Relaxed structures from a DFT study of a free-standing (011) film of 4 cation layers cut from polar orthorhombic (Pca21) ZrO2; polar axis c, 1×2 cell, with 1 × (O²⁻ added on the positive face and O²⁻ taken off on the negative face) per 76 Å² cell, faces named by its polarization as cut

They can include metastable forms, forms that only their symmetry keeps from distorting, and reference structures, such as a clean host or a free molecule. Many lattices were held, and may come from another functional. Learned potentials proposed many of the starting structures, and made any amorphous part.

A film (32 O and 16 Zr atoms), relaxed in r2SCAN+rVV10:
48
Lattice="5.2732 0 0 0 14.3499 0 0 0 20.9" pbc="T T F"
O 0.136 5.448 7.01
O 4.078 8.867 7.494
O 4.068 1.78 7.612
O 1.342 8.973 7.591
Zr 0.08 7.279 7.75
O 0.893 12.636 7.945
O 1.299 2.125 7.97
Zr 0.208 0.357 8.065
Zr 5.101 3.66 8.077
O 3.604 11.571 8.09
Zr 0.082 10.608 8.186
O 3.117 4.128 8.498
Zr 2.798 8.895 9.134
O 3.917 6.903 9.183
O 4.017 14.196 9.33
Zr 2.496 12.58 9.42
Zr 2.857 1.875 9.466
O 1.324 7.24 9.471
O 0.441 4.835 9.644
O 1.413 0.215 9.675
O 1.653 10.58 9.722
Zr 2.422 5.289 9.904
O 4.572 9.778 9.883
O 4.718 2.581 9.985
O 2.135 3.32 10.861
Zr 5.093 7.091 10.982
O 3.831 12.185 10.982
O 3.251 8.145 11.267
O 1.292 12.587 11.304
Zr 5.08 14.171 11.377
O 3.27 0.899 11.457
O 3.876 5.408 11.494
Zr 0.113 3.627 11.641
Zr 0.076 10.765 11.696
O 1.199 5.697 11.851
O 0.665 8.61 12.02
O 0.569 1.543 12.162
Zr 2.758 12.46 12.878
Zr 2.383 1.729 13.014
Zr 2.514 8.819 12.961
O 3.918 10.361 13.023
O 4.66 13.17 13.039
O 3.867 3.377 13.121
Zr 2.654 5.101 13.181
O 1.509 10.747 13.177
O 1.335 3.639 13.499
O 2.248 14.221 13.755
O 2.794 7.024 13.89

A film (32 O and 16 Zr atoms), relaxed in r2SCAN+rVV10:
48
Lattice="5.2732 0 0 0 14.3499 0 0 0 20.5" pbc="T T F"
O 3.782 11.259 6.983
O 1.656 1.975 7.272
O 2.557 14.078 7.272
Zr 0.593 0.038 7.531
O 4.517 1.705 7.482
O 1.473 8.609 7.491
O 0.88 12.285 7.475
O 4.366 5.134 7.631
O 1.598 5.163 7.598
O 4.278 8.514 7.61
Zr 0.214 10.318 7.783
Zr 0.43 3.45 7.972
Zr 0.398 6.881 7.991
Zr 2.85 12.245 8.289
Zr 2.968 1.493 8.762
Zr 2.903 8.757 9.029
O 4.203 13.84 9.002
Zr 3.007 5.127 9.119
O 1.834 10.552 9.13
O 1.287 0.226 9.428
O 1.879 6.935 9.409
O 1.838 3.309 9.46
O 4.383 3.295 9.548
O 4.41 10.524 9.471
O 4.421 6.852 9.574
Zr 5.037 14.067 10.795
O 3.417 1.216 11.028
O 3.41 8.756 11.164
O 3.438 5.128 11.267
O 0.685 8.759 11.311
O 3.653 12.479 11.337
O 0.687 5.191 11.364
O 0.859 12.431 11.396
Zr 4.879 10.59 11.546
Zr 4.975 3.339 11.585
Zr 4.81 6.982 11.633
O 0.588 1.374 11.738
Zr 2.351 1.6 12.695
Zr 2.148 8.743 12.716
Zr 2.139 5.236 12.758
Zr 2.315 12.211 12.762
O 3.673 3.16 13.049
O 1.207 3.414 13.094
O 1.003 6.979 13.147
O 3.46 6.999 13.13
O 1.049 10.53 13.106
O 3.536 10.502 13.068
O 2.412 14.1 13.517

A film (32 O and 16 Zr atoms), relaxed in r2SCAN+rVV10:
48
Lattice="5.2732 0 0 0 14.3499 0 0 0 20.8" pbc="T T F"
O 0.03 5.394 7.018
O 4.094 1.608 7.419
O 3.648 11.899 7.463
O 1.013 8.811 7.635
O 1.349 1.969 7.731
O 0.982 12.608 7.691
Zr 0.248 0.242 7.823
Zr 5.149 3.501 7.846
Zr 5.022 7.176 7.91
O 3.857 9.063 8.096
Zr 5.13 10.732 8.114
O 3.235 3.787 8.525
O 3.207 6.708 8.698
Zr 2.611 12.463 9.05
O 4.114 14.045 9.222
Zr 2.93 1.735 9.325
Zr 2.287 8.65 9.3
O 1.499 0.094 9.46
O 0.555 4.392 9.452
O 1.55 10.656 9.469
O 0.831 7.042 9.599
Zr 2.413 5.151 9.726
O 4.904 2.135 9.947
O 4.281 11.251 9.893
O 2.236 3.023 10.838
Zr 5.27 0.11 11.036
O 3.606 8.326 10.991
O 3.94 5.36 11.246
O 1.764 12.62 11.226
O 3.334 0.773 11.363
O 1.089 8.952 11.358
Zr 0.23 3.506 11.504
O 1.307 5.405 11.56
Zr 0.329 10.956 11.556
Zr 0.044 7.117 11.763
O 4.701 12.853 12.166
O 0.644 1.479 12.304
Zr 2.703 8.848 12.725
O 4.114 10.411 12.801
Zr 2.594 1.836 12.884
Zr 2.859 12.51 12.9
O 4.005 3.43 12.986
Zr 2.764 5.26 12.969
O 1.509 7.193 13.232
O 1.669 10.792 13.17
O 4 7.097 13.29
O 1.527 3.683 13.369
O 2.607 14.268 13.782

A film (32 O and 16 Zr atoms), relaxed in r2SCAN+rVV10:
48
Lattice="5.2732 0 0 0 14.3499 0 0 0 20.3" pbc="T T F"
O 3.851 11.367 7.023
O 1.577 5.2 7.23
O 4.66 1.586 7.268
O 4.321 5.249 7.276
O 1.489 8.569 7.285
O 1.815 2.16 7.354
O 4.259 8.465 7.368
O 2.606 14.055 7.44
Zr 0.327 3.501 7.578
Zr 0.261 10.3 7.633
Zr 0.335 6.898 7.73
O 0.935 12.292 7.682
Zr 0.64 14.345 7.751
Zr 2.941 12.196 8.492
Zr 3.118 1.373 8.665
Zr 2.91 5.217 8.781
Zr 2.921 8.684 8.857
O 3.996 3.365 8.973
O 1.865 10.408 9.011
O 4.325 13.957 9.178
O 1.769 6.892 9.253
O 4.457 10.239 9.286
O 1.196 3.811 9.42
O 4.39 6.761 9.389
O 1.37 0.514 9.586
O 3.325 12.095 10.711
O 3.608 1.705 10.825
Zr 5.011 3.468 10.803
O 3.4 4.982 11
O 3.43 8.63 11.022
O 0.65 12.355 11.033
O 0.709 8.754 11.15
Zr 5.145 14.274 11.153
Zr 4.857 10.576 11.315
Zr 4.956 6.988 11.475
O 0.683 1.969 11.754
O 0.6 5.026 11.768
Zr 2.272 12.291 12.336
Zr 2.504 1.447 12.504
Zr 2.188 8.851 12.553
O 3.749 14.109 12.63
Zr 2.394 5.269 12.692
O 1.292 14.109 12.743
O 1.088 10.6 12.833
O 3.562 10.577 12.866
O 3.677 6.86 12.993
O 1.201 7.087 12.994
O 2.785 3.338 13.277

A film (32 O and 16 Zr atoms), relaxed in r2SCAN+rVV10:
48
Lattice="5.2732 0 0 0 14.3499 0 0 0 20.3" pbc="T T F"
O 4.214 8.547 7.008
O 4.606 1.653 7.145
O 1.478 5.24 7.089
O 4.218 5.157 7.092
O 1.458 8.591 7.08
O 2.623 14.078 7.059
O 3.754 11.255 7.263
Zr 0.166 6.922 7.366
O 0.911 12.257 7.393
Zr 0.674 0.006 7.452
O 1.687 2.154 7.477
Zr 0.176 3.545 7.628
Zr 0.232 10.297 7.562
Zr 3.141 1.331 8.537
Zr 2.747 12.382 8.475
Zr 2.862 8.729 8.596
Zr 2.76 5.138 8.658
O 3.984 6.865 8.861
O 4.395 13.943 8.901
O 3.863 3.394 8.986
O 1.82 10.41 9.023
O 1.286 7.002 9.164
O 4.644 9.711 9.302
O 1.632 14.256 9.266
O 1.048 4.098 9.419
O 3.541 12.06 10.525
O 3.629 1.536 10.636
Zr 5.014 6.974 10.652
O 3.47 5.323 10.813
O 0.821 12.272 10.821
O 0.83 1.676 10.851
O 3.282 8.316 10.866
Zr 5.121 14.141 10.91
Zr 5.089 3.447 11.129
Zr 5.07 10.523 11.184
O 0.585 8.503 11.625
O 0.608 5.489 11.701
Zr 2.401 12.338 12.143
Zr 2.378 1.513 12.179
O 3.762 14.005 12.428
Zr 2.437 5.042 12.505
Zr 2.403 8.808 12.529
O 1.291 14.13 12.504
O 3.721 3.356 12.636
O 1.263 3.276 12.663
O 3.726 10.471 12.659
O 1.281 10.643 12.693
O 2.666 6.912 13.292
